Relaxed structures from a DFT study of Re at the coincidence interface of Mo(110) with N-terminated WC-type TaN(0001)

They can include metastable forms and reference structures, such as a clean host or a free molecule. Learned potentials proposed many of the starting structures, and made any amorphous part.

A periodic cell (Mo88N56ReTa42), relaxed in r2SCAN with the first 43 atoms held:
187
Lattice="0 7.7175 0 -13.6428 0 0 0.6107 1.8029 22.695" pbc="T T T"
Ta -2.503 2.002 19.205
Ta -5.38 2.527 19.199
Ta -0.578 4.255 19.222
Ta -3.467 4.739 19.202
Ta -6.343 5.292 19.223
Ta -1.54 6.986 19.209
Ta -4.421 7.488 19.194
Ta -7.311 8.058 19.226
Ta 0.396 9.234 19.241
Ta -8.296 3.112 19.259
Ta -11.268 3.704 19.316
Ta -9.288 5.874 19.284
Ta -12.262 6.477 19.276
Ta -10.272 8.638 19.3
N -6.949 1.996 20.497
N -7.91 4.771 20.52
N -5.987 6.945 20.514
N -8.869 7.511 20.513
N -9.873 2.564 20.58
N -13.005 3.226 20.629
N -2.207 3.646 20.614
N -5.044 4.138 20.58
N -0.305 5.943 20.621
N -3.147 6.373 20.606
N -12.034 8.201 20.637
N -1.248 8.647 20.626
N -4.09 9.1 20.596
N -10.993 5.407 20.696
Mo -2.553 1.939 22.058
Mo -5.4 2.187 22.071
Mo -0.736 4.326 22.074
Mo -3.5 4.634 22.053
Mo -12.505 6.724 22.143
Mo -1.613 6.983 22.061
Mo -4.436 7.294 22.051
Mo 0.211 9.377 22.099
Mo -10.798 1.793 22.237
Mo -8.129 2.03 22.219
Mo -9.119 4.539 22.16
Mo -6.352 4.677 22.176
Mo -9.86 7.12 22.222
Mo -7.203 7.239 22.205
Mo -11.783 4.179 22.285
Mo -2.374 1.405 1.631
Mo -7.854 1.485 1.623
Mo -5.092 1.485 1.609
Mo -3.271 4.013 1.609
Mo -6.008 4.06 1.605
Mo -1.459 6.511 1.643
Mo -6.917 6.634 1.626
Mo -4.184 6.612 1.599
Mo -11.494 3.929 1.747
Mo -0.555 3.911 1.679
Mo -8.78 4.028 1.656
Mo -12.415 6.471 1.735
Mo -9.677 6.579 1.736
Mo -13.32 1.316 1.758
Mo -10.588 1.395 1.761
Mo -9.651 2.693 3.936
Mo -6.927 2.747 3.88
Mo -1.494 2.733 3.912
Mo -4.207 2.756 3.86
Mo -13.315 5.276 3.942
Mo -10.565 5.263 3.949
Mo -7.831 5.296 3.896
Mo -5.11 5.33 3.865
Mo -2.395 5.314 3.883
Mo -8.741 7.853 3.925
Mo -6.022 7.901 3.861
Mo -3.303 7.891 3.876
Mo -0.584 7.861 3.933
Mo -12.407 2.697 3.967
Mo -11.485 7.834 3.969
Mo -7.829 1.405 6.125
Mo -5.115 1.441 6.088
Mo -2.393 1.464 6.109
Mo -8.74 3.972 6.139
Mo -6.018 3.994 6.081
Mo -3.29 4.033 6.095
Mo -9.66 6.546 6.142
Mo -6.922 6.559 6.098
Mo -4.207 6.594 6.095
Mo -1.491 6.609 6.138
Mo -13.318 1.445 6.17
Mo -10.577 1.405 6.154
Mo -11.491 3.989 6.162
Mo -0.584 4.03 6.158
Mo -12.407 6.573 6.169
Mo -9.661 2.609 8.349
Re -4.185 2.782 8.271
Mo -7.854 5.186 8.33
Mo -5.119 5.277 8.304
Mo -8.759 7.753 8.332
Mo -6.036 7.811 8.35
Mo -3.303 7.984 8.336
Mo -6.931 2.628 8.366
Mo -12.363 2.69 8.413
Mo -1.482 2.828 8.399
Mo -10.55 5.195 8.376
Mo -13.285 5.31 8.417
Mo -2.397 5.405 8.374
Mo -11.455 7.793 8.399
Mo -0.563 7.929 8.412
Mo -10.271 1.032 10.64
Mo -13.173 1.425 10.63
Mo -2.444 1.791 10.601
Mo -5.326 2.554 10.608
Mo -8.338 3.242 10.64
Mo -11.242 3.749 10.641
Mo -0.49 4.106 10.62
Mo -3.416 4.556 10.626
Mo -6.357 5.382 10.639
Mo -9.307 6.013 10.641
Mo -12.208 6.45 10.638
Mo -1.463 6.793 10.609
Mo -4.372 7.364 10.634
Mo -7.354 8.178 10.647
N -4.114 1.394 12.004
N -2.133 3.587 12.033
N -5.11 4.201 12.033
N -3.113 6.329 12.019
N -1.162 8.563 12.042
N -7.063 2.069 12.062
N -9.956 2.638 12.067
N -12.856 3.109 12.064
N -8.033 4.843 12.066
N -10.919 5.378 12.066
N -0.185 5.833 12.058
N -6.093 7.001 12.05
N -8.995 7.607 12.069
N -11.887 8.106 12.065
Ta -2.485 1.967 13.439
Ta -5.418 2.553 13.444
Ta -3.461 4.724 13.443
Ta -1.505 6.936 13.448
Ta -4.438 7.495 13.442
Ta -13.2 1.455 13.466
Ta -8.341 3.151 13.473
Ta -11.255 3.692 13.481
Ta -0.53 4.194 13.458
Ta -6.395 5.33 13.458
Ta -9.313 5.911 13.48
Ta -12.227 6.433 13.475
Ta -7.369 8.105 13.466
Ta -10.285 8.663 13.482
N -4.109 1.441 14.878
N -7.038 2.023 14.908
N -9.961 2.587 14.934
N -12.873 3.117 14.919
N -2.156 3.644 14.885
N -5.086 4.205 14.887
N -8.014 4.787 14.921
N -10.932 5.338 14.934
N -0.205 5.864 14.906
N -3.132 6.398 14.881
N -6.061 6.972 14.897
N -8.989 7.547 14.928
N -11.903 8.088 14.927
N -1.181 8.612 14.893
Ta -2.484 1.999 16.323
Ta -5.409 2.55 16.325
Ta -0.535 4.218 16.344
Ta -3.459 4.751 16.321
Ta -6.385 5.312 16.34
Ta -1.51 6.966 16.331
Ta -4.433 7.507 16.319
Ta -7.36 8.075 16.35
Ta 0.438 1.469 16.358
Ta -8.336 3.121 16.366
Ta -11.258 3.681 16.39
Ta -9.311 5.881 16.379
Ta -12.231 6.435 16.375
Ta -10.285 8.642 16.385
N -4.101 1.439 17.747
N -3.132 6.403 17.75
N -7.024 2.005 17.767
N -9.961 2.575 17.827
N -12.886 3.143 17.806
N -2.164 3.658 17.76
N -5.074 4.196 17.754
N -8.003 4.768 17.788
N -10.941 5.337 17.838
N -0.218 5.889 17.787
N -6.045 6.955 17.756
N -8.984 7.527 17.803
N -11.915 8.102 17.818
N -1.191 8.632 17.77

A periodic cell (Mo88N56ReTa42), relaxed in r2SCAN with the first 43 atoms held:
187
Lattice="0 7.7175 0 -13.6428 0 0 0.6107 1.8029 22.695" pbc="T T T"
Ta -2.503 2.002 19.205
Ta -5.38 2.527 19.199
Ta -0.578 4.255 19.222
Ta -3.467 4.739 19.202
Ta -6.343 5.292 19.223
Ta -1.54 6.986 19.209
Ta -4.421 7.488 19.194
Ta -7.311 8.058 19.226
Ta 0.396 9.234 19.241
Ta -8.296 3.112 19.259
Ta -11.268 3.704 19.316
Ta -9.288 5.874 19.284
Ta -12.262 6.477 19.276
Ta -10.272 8.638 19.3
N -6.949 1.996 20.497
N -7.91 4.771 20.52
N -5.987 6.945 20.514
N -8.869 7.511 20.513
N -9.873 2.564 20.58
N -13.005 3.226 20.629
N -2.207 3.646 20.614
N -5.044 4.138 20.58
N -0.305 5.943 20.621
N -3.147 6.373 20.606
N -12.034 8.201 20.637
N -1.248 8.647 20.626
N -4.09 9.1 20.596
N -10.993 5.407 20.696
Mo -2.553 1.939 22.058
Mo -5.4 2.187 22.071
Mo -0.736 4.326 22.074
Mo -3.5 4.634 22.053
Mo -12.505 6.724 22.143
Mo -1.613 6.983 22.061
Mo -4.436 7.294 22.051
Mo 0.211 9.377 22.099
Mo -10.798 1.793 22.237
Mo -8.129 2.03 22.219
Mo -9.119 4.539 22.16
Mo -6.352 4.677 22.176
Mo -9.86 7.12 22.222
Mo -7.203 7.239 22.205
Mo -11.783 4.179 22.285
Mo -2.378 1.412 1.633
Mo -7.855 1.49 1.624
Mo -5.093 1.491 1.607
Mo -3.275 4.019 1.61
Mo -6.01 4.066 1.604
Mo -1.46 6.517 1.64
Mo -6.919 6.64 1.625
Mo -4.185 6.618 1.6
Mo -11.497 3.934 1.747
Mo -0.559 3.916 1.68
Mo -8.784 4.033 1.654
Mo -12.418 6.477 1.736
Mo -9.679 6.585 1.736
Mo -13.322 1.323 1.758
Mo -10.59 1.4 1.762
Mo -9.655 2.706 3.934
Mo -1.497 2.745 3.914
Mo -6.934 2.759 3.871
Mo -4.215 2.771 3.862
Mo -13.319 5.287 3.942
Mo -10.568 5.274 3.948
Mo -7.834 5.31 3.894
Mo -5.115 5.346 3.865
Mo -2.401 5.325 3.89
Mo -8.744 7.865 3.926
Mo -6.023 7.918 3.866
Mo -3.302 7.906 3.87
Mo -0.587 7.871 3.933
Mo -12.411 2.708 3.967
Mo -11.487 7.846 3.968
Mo -7.832 1.428 6.12
Mo -5.121 1.461 6.085
Mo -2.4 1.484 6.115
Mo -8.747 3.992 6.137
Mo -6.026 4.024 6.085
Mo -3.298 4.054 6.099
Mo -9.66 6.561 6.143
Mo -6.928 6.58 6.098
Mo -4.209 6.615 6.093
Mo -1.495 6.626 6.139
Mo -10.581 1.422 6.154
Mo -13.322 1.458 6.169
Mo -11.496 4.003 6.161
Mo -0.59 4.046 6.161
Mo -12.41 6.587 6.167
Mo -9.661 2.631 8.346
Mo -4.213 2.84 8.298
Mo -7.85 5.21 8.339
Re -5.111 5.348 8.277
Mo -8.764 7.776 8.332
Mo -6.042 7.837 8.34
Mo -3.306 8.005 8.339
Mo -12.371 2.704 8.413
Mo -6.945 2.666 8.363
Mo -1.484 2.841 8.4
Mo -10.563 5.213 8.371
Mo -13.285 5.324 8.415
Mo -2.405 5.44 8.38
Mo -11.458 7.81 8.395
Mo -0.565 7.944 8.413
Mo -10.266 1.029 10.639
Mo -13.166 1.428 10.632
Mo -2.433 1.783 10.604
Mo -5.334 2.479 10.637
Mo -8.331 3.229 10.646
Mo -11.235 3.748 10.64
Mo -0.491 4.113 10.621
Mo -3.416 4.539 10.614
Mo -6.322 5.353 10.614
Mo -9.302 5.999 10.638
Mo -12.206 6.453 10.639
Mo -1.456 6.797 10.611
Mo -4.369 7.346 10.632
Mo -7.341 8.159 10.646
N -4.098 1.368 12.01
N -2.132 3.578 12.032
N -5.1 4.173 12.02
N -3.107 6.322 12.021
N -6.088 6.977 12.045
N -1.154 8.558 12.048
N -7.065 2.052 12.062
N -9.954 2.632 12.068
N -12.852 3.108 12.063
N -8.026 4.832 12.067
N -10.915 5.373 12.065
N -0.181 5.83 12.059
N -8.993 7.596 12.067
N -11.882 8.104 12.065
Ta -2.479 1.959 13.441
Ta -5.413 2.538 13.447
Ta -3.458 4.714 13.439
Ta -1.501 6.93 13.45
Ta -4.434 7.48 13.443
Ta -13.196 1.451 13.467
Ta -8.338 3.143 13.474
Ta -11.252 3.687 13.481
Ta -0.527 4.189 13.458
Ta -6.391 5.316 13.453
Ta -9.309 5.902 13.478
Ta -12.222 6.429 13.475
Ta -7.365 8.091 13.466
Ta -10.28 8.657 13.481
N -4.105 1.432 14.88
N -7.035 2.014 14.908
N -9.959 2.581 14.934
N -12.87 3.114 14.919
N -2.153 3.638 14.885
N -5.083 4.196 14.885
N -8.01 4.779 14.92
N -10.929 5.333 14.934
N -0.201 5.859 14.907
N -3.129 6.39 14.88
N -6.059 6.962 14.895
N -8.986 7.54 14.928
N -11.899 8.083 14.927
N -1.177 8.607 14.894
Ta -2.482 1.994 16.323
Ta -5.407 2.545 16.325
Ta -0.533 4.214 16.344
Ta -3.457 4.746 16.32
Ta -6.383 5.307 16.338
Ta -1.508 6.962 16.332
Ta -4.431 7.502 16.319
Ta -7.358 8.07 16.349
Ta 0.441 1.466 16.358
Ta -8.334 3.116 16.366
Ta -11.255 3.678 16.389
Ta -9.309 5.877 16.379
Ta -12.229 6.431 16.375
Ta -10.283 8.638 16.385
N -4.1 1.436 17.747
N -3.131 6.4 17.75
N -7.023 2.002 17.767
N -9.96 2.573 17.827
N -12.884 3.141 17.806
N -2.163 3.655 17.76
N -5.073 4.193 17.754
N -8.002 4.766 17.788
N -10.94 5.335 17.837
N -0.216 5.888 17.787
N -6.044 6.952 17.755
N -8.983 7.524 17.803
N -11.913 8.1 17.818
N -1.19 8.63 17.771

A periodic cell (Mo88N56ReTa42), relaxed in r2SCAN with the first 43 atoms held:
187
Lattice="0 7.7175 0 -13.6428 0 0 0.6107 1.8029 22.695" pbc="T T T"
Ta -2.503 2.002 19.205
Ta -5.38 2.527 19.199
Ta -0.578 4.255 19.222
Ta -3.467 4.739 19.202
Ta -6.343 5.292 19.223
Ta -1.54 6.986 19.209
Ta -4.421 7.488 19.194
Ta -7.311 8.058 19.226
Ta 0.396 9.234 19.241
Ta -8.296 3.112 19.259
Ta -11.268 3.704 19.316
Ta -9.288 5.874 19.284
Ta -12.262 6.477 19.276
Ta -10.272 8.638 19.3
N -6.949 1.996 20.497
N -7.91 4.771 20.52
N -5.987 6.945 20.514
N -8.869 7.511 20.513
N -9.873 2.564 20.58
N -13.005 3.226 20.629
N -2.207 3.646 20.614
N -5.044 4.138 20.58
N -0.305 5.943 20.621
N -3.147 6.373 20.606
N -12.034 8.201 20.637
N -1.248 8.647 20.626
N -4.09 9.1 20.596
N -10.993 5.407 20.696
Mo -2.553 1.939 22.058
Mo -5.4 2.187 22.071
Mo -0.736 4.326 22.074
Mo -3.5 4.634 22.053
Mo -12.505 6.724 22.143
Mo -1.613 6.983 22.061
Mo -4.436 7.294 22.051
Mo 0.211 9.377 22.099
Mo -10.798 1.793 22.237
Mo -8.129 2.03 22.219
Mo -9.119 4.539 22.16
Mo -6.352 4.677 22.176
Mo -9.86 7.12 22.222
Mo -7.203 7.239 22.205
Mo -11.783 4.179 22.285
Mo -2.372 1.4 1.629
Mo -7.853 1.482 1.624
Mo -5.091 1.482 1.609
Mo -3.272 4.009 1.61
Mo -6.007 4.058 1.603
Mo -1.458 6.505 1.642
Mo -6.917 6.631 1.625
Mo -4.184 6.609 1.601
Mo -11.493 3.925 1.746
Mo -0.556 3.907 1.679
Mo -8.78 4.026 1.657
Mo -12.414 6.467 1.735
Mo -9.678 6.577 1.735
Mo -13.318 1.313 1.757
Mo -10.587 1.391 1.762
Mo -9.65 2.685 3.939
Mo -6.927 2.74 3.88
Mo -1.492 2.725 3.909
Mo -4.206 2.75 3.854
Mo -13.314 5.268 3.941
Mo -10.564 5.257 3.95
Mo -7.834 5.288 3.889
Mo -5.113 5.325 3.866
Mo -2.396 5.305 3.886
Mo -8.738 7.845 3.929
Mo -6.021 7.898 3.868
Mo -3.301 7.884 3.874
Mo -0.581 7.852 3.929
Mo -12.405 2.691 3.967
Mo -11.483 7.829 3.969
Mo -7.826 1.397 6.13
Mo -5.119 1.421 6.085
Mo -2.388 1.452 6.106
Mo -8.74 3.967 6.139
Mo -6.023 3.988 6.075
Mo -3.294 4.018 6.099
Mo -9.659 6.537 6.143
Mo -6.922 6.555 6.109
Mo -4.206 6.583 6.093
Mo -1.486 6.598 6.132
Mo -13.314 1.436 6.168
Mo -10.572 1.398 6.158
Mo -11.489 3.981 6.165
Mo -0.581 4.021 6.156
Mo -12.404 6.565 6.169
Mo -4.196 2.765 8.278
Mo -7.847 5.18 8.333
Mo -5.121 5.281 8.304
Mo -8.749 7.739 8.338
Re -6.031 7.786 8.35
Mo -3.297 7.965 8.319
Mo -9.649 2.601 8.352
Mo -6.934 2.607 8.357
Mo -12.361 2.687 8.414
Mo -1.475 2.817 8.396
Mo -10.546 5.189 8.378
Mo -13.282 5.307 8.417
Mo -2.39 5.403 8.369
Mo -11.454 7.79 8.4
Mo -0.554 7.926 8.41
Mo -10.269 1.034 10.638
Mo -13.169 1.426 10.631
Mo -2.439 1.799 10.609
Mo -5.343 2.56 10.632
Mo -8.335 3.25 10.642
Mo -11.239 3.751 10.64
Mo -0.49 4.11 10.62
Mo -3.411 4.572 10.625
Mo -6.357 5.388 10.639
Mo -9.307 6.015 10.639
Mo -12.207 6.452 10.638
Mo -1.465 6.802 10.61
Mo -4.374 7.413 10.625
Mo -7.346 8.193 10.631
N -4.113 1.406 12.011
N -2.135 3.591 12.03
N -5.111 4.21 12.03
N -3.122 6.342 12.013
N -6.095 7.008 12.048
N -1.159 8.567 12.044
N -7.068 2.074 12.061
N -9.955 2.642 12.066
N -12.856 3.112 12.064
N -8.033 4.85 12.066
N -10.919 5.381 12.067
N -0.186 5.836 12.056
N -8.991 7.611 12.067
N -11.885 8.108 12.065
Ta -2.485 1.972 13.442
Ta -5.419 2.56 13.448
Ta -3.462 4.731 13.441
Ta -1.507 6.94 13.448
Ta -4.439 7.501 13.441
Ta -13.2 1.458 13.467
Ta -8.341 3.156 13.474
Ta -11.255 3.695 13.481
Ta -0.53 4.197 13.458
Ta -6.396 5.337 13.457
Ta -9.313 5.915 13.479
Ta -12.227 6.436 13.475
Ta -7.37 8.109 13.464
Ta -10.284 8.667 13.48
N -4.109 1.445 14.88
N -7.038 2.027 14.908
N -9.962 2.59 14.934
N -12.873 3.12 14.918
N -2.157 3.648 14.885
N -5.086 4.21 14.888
N -8.014 4.791 14.92
N -10.932 5.34 14.934
N -0.205 5.867 14.906
N -3.133 6.403 14.88
N -6.062 6.976 14.896
N -8.989 7.55 14.928
N -11.902 8.09 14.927
N -1.181 8.615 14.893
Ta -2.484 2.001 16.323
Ta -5.409 2.553 16.326
Ta -0.535 4.22 16.344
Ta -3.459 4.754 16.321
Ta -6.385 5.315 16.339
Ta -1.51 6.968 16.331
Ta -4.433 7.51 16.319
Ta -7.361 8.078 16.349
Ta 0.438 1.471 16.358
Ta -8.336 3.123 16.367
Ta -11.258 3.683 16.389
Ta -9.311 5.884 16.379
Ta -12.231 6.437 16.375
Ta -10.285 8.644 16.385
N -4.101 1.44 17.747
N -3.132 6.404 17.75
N -7.024 2.006 17.767
N -9.961 2.576 17.827
N -12.886 3.144 17.806
N -2.164 3.659 17.76
N -5.074 4.197 17.754
N -8.003 4.77 17.788
N -10.941 5.338 17.838
N -0.218 5.891 17.787
N -6.045 6.956 17.756
N -8.984 7.528 17.803
N -11.915 8.103 17.818
N -1.191 8.633 17.77

A periodic cell (Mo88N56ReTa42), relaxed in r2SCAN with the first 43 atoms held:
187
Lattice="0 7.7175 0 -13.6428 0 0 0.6107 1.8029 22.695" pbc="T T T"
Ta -2.503 2.002 19.205
Ta -5.38 2.527 19.199
Ta -0.578 4.255 19.222
Ta -3.467 4.739 19.202
Ta -6.343 5.292 19.223
Ta -1.54 6.986 19.209
Ta -4.421 7.488 19.194
Ta -7.311 8.058 19.226
Ta 0.396 9.234 19.241
Ta -8.296 3.112 19.259
Ta -11.268 3.704 19.316
Ta -9.288 5.874 19.284
Ta -12.262 6.477 19.276
Ta -10.272 8.638 19.3
N -6.949 1.996 20.497
N -7.91 4.771 20.52
N -5.987 6.945 20.514
N -8.869 7.511 20.513
N -9.873 2.564 20.58
N -13.005 3.226 20.629
N -2.207 3.646 20.614
N -5.044 4.138 20.58
N -0.305 5.943 20.621
N -3.147 6.373 20.606
N -12.034 8.201 20.637
N -1.248 8.647 20.626
N -4.09 9.1 20.596
N -10.993 5.407 20.696
Mo -2.553 1.939 22.058
Mo -5.4 2.187 22.071
Mo -0.736 4.326 22.074
Mo -3.5 4.634 22.053
Mo -12.505 6.724 22.143
Mo -1.613 6.983 22.061
Mo -4.436 7.294 22.051
Mo 0.211 9.377 22.099
Mo -10.798 1.793 22.237
Mo -8.129 2.03 22.219
Mo -9.119 4.539 22.16
Mo -6.352 4.677 22.176
Mo -9.86 7.12 22.222
Mo -7.203 7.239 22.205
Mo -11.783 4.179 22.285
Mo -2.378 1.407 1.63
Mo -7.857 1.488 1.623
Mo -5.095 1.488 1.61
Mo -3.276 4.015 1.609
Mo -6.012 4.063 1.605
Mo -1.462 6.512 1.641
Mo -6.92 6.637 1.624
Mo -4.188 6.615 1.6
Mo -11.497 3.932 1.746
Mo -0.56 3.913 1.678
Mo -8.784 4.031 1.655
Mo -12.419 6.474 1.734
Mo -9.681 6.583 1.735
Mo -13.323 1.32 1.757
Mo -10.591 1.398 1.761
Mo -9.658 2.701 3.936
Mo -1.497 2.737 3.912
Mo -6.938 2.757 3.877
Mo -4.213 2.761 3.858
Mo -13.321 5.281 3.941
Mo -10.572 5.27 3.949
Mo -7.841 5.307 3.893
Mo -5.117 5.337 3.863
Mo -2.402 5.316 3.885
Mo -8.747 7.861 3.923
Mo -6.028 7.912 3.865
Mo -3.305 7.895 3.873
Mo -0.589 7.865 3.93
Mo -12.412 2.703 3.964
Mo -11.491 7.841 3.967
Mo -10.583 1.424 6.146
Mo -7.839 1.417 6.122
Mo -5.125 1.446 6.079
Mo -2.398 1.469 6.111
Mo -8.756 3.99 6.141
Mo -6.034 4.006 6.074
Mo -3.3 4.04 6.098
Mo -0.594 4.034 6.149
Mo -9.672 6.562 6.145
Mo -6.935 6.57 6.095
Mo -4.214 6.602 6.091
Mo -1.494 6.614 6.135
Mo -13.324 1.453 6.168
Mo -11.503 4.002 6.164
Mo -12.415 6.584 6.169
Mo -9.671 2.623 8.35
Mo -4.204 2.802 8.283
Mo -7.869 5.2 8.336
Mo -5.126 5.307 8.297
Mo -8.777 7.765 8.331
Mo -6.049 7.817 8.344
Mo -3.302 7.993 8.332
Mo -6.956 2.641 8.36
Mo -12.374 2.708 8.409
Mo -1.48 2.843 8.399
Mo -10.573 5.218 8.393
Mo -13.294 5.335 8.422
Mo -2.396 5.427 8.373
Mo -11.474 7.815 8.404
Mo -0.57 7.95 8.415
Mo -10.275 1.007 10.643
Mo -13.157 1.428 10.634
Mo -2.43 1.799 10.607
Mo -5.337 2.522 10.63
Mo -8.329 3.224 10.649
Mo -11.224 3.742 10.641
Mo -0.473 4.131 10.622
Mo -3.399 4.566 10.623
Mo -6.341 5.363 10.638
Mo -9.298 5.985 10.646
Re -12.179 6.432 10.634
Mo -1.45 6.807 10.616
Mo -4.367 7.37 10.632
Mo -7.345 8.162 10.65
N -4.102 1.388 12.009
N -2.122 3.584 12.031
N -5.098 4.19 12.027
N -3.103 6.333 12.016
N -6.086 6.99 12.049
N -1.15 8.561 12.045
N -7.062 2.057 12.062
N -9.955 2.626 12.065
N -12.85 3.106 12.063
N -8.029 4.834 12.068
N -10.918 5.374 12.053
N -0.168 5.835 12.053
N -8.993 7.593 12.073
N -11.881 8.092 12.057
Ta -2.478 1.964 13.441
Ta -5.411 2.547 13.448
Ta -3.454 4.721 13.441
Ta -1.497 6.934 13.449
Ta -4.432 7.489 13.443
Ta -13.195 1.449 13.466
Ta -8.337 3.144 13.475
Ta -11.251 3.683 13.481
Ta -0.522 4.188 13.458
Ta -6.389 5.323 13.458
Ta -9.307 5.905 13.482
Ta -12.22 6.428 13.477
Ta -7.364 8.096 13.468
Ta -10.278 8.655 13.482
N -4.104 1.438 14.88
N -7.034 2.018 14.908
N -9.958 2.581 14.934
N -12.869 3.114 14.919
N -2.151 3.641 14.885
N -5.081 4.201 14.887
N -8.01 4.782 14.921
N -10.93 5.334 14.933
N -0.198 5.861 14.905
N -3.126 6.395 14.88
N -6.057 6.967 14.897
N -8.985 7.541 14.929
N -11.899 8.081 14.926
N -1.175 8.609 14.894
Ta -2.481 1.997 16.323
Ta -5.406 2.547 16.326
Ta -0.532 4.216 16.344
Ta -3.455 4.749 16.321
Ta -6.382 5.309 16.34
Ta -1.506 6.964 16.332
Ta -4.43 7.505 16.319
Ta 0.442 1.466 16.358
Ta -8.333 3.118 16.367
Ta -11.255 3.678 16.39
Ta -9.309 5.878 16.38
Ta -12.228 6.432 16.376
Ta -7.357 8.072 16.35
Ta -10.283 8.638 16.386
N -4.099 1.437 17.747
N -3.13 6.402 17.75
N -7.022 2.003 17.767
N -9.959 2.573 17.826
N -12.884 3.142 17.806
N -2.162 3.657 17.76
N -5.072 4.194 17.754
N -8.002 4.767 17.788
N -10.94 5.335 17.837
N -0.216 5.888 17.787
N -6.043 6.953 17.756
N -8.983 7.525 17.803
N -11.913 8.101 17.818
N -1.19 8.631 17.77
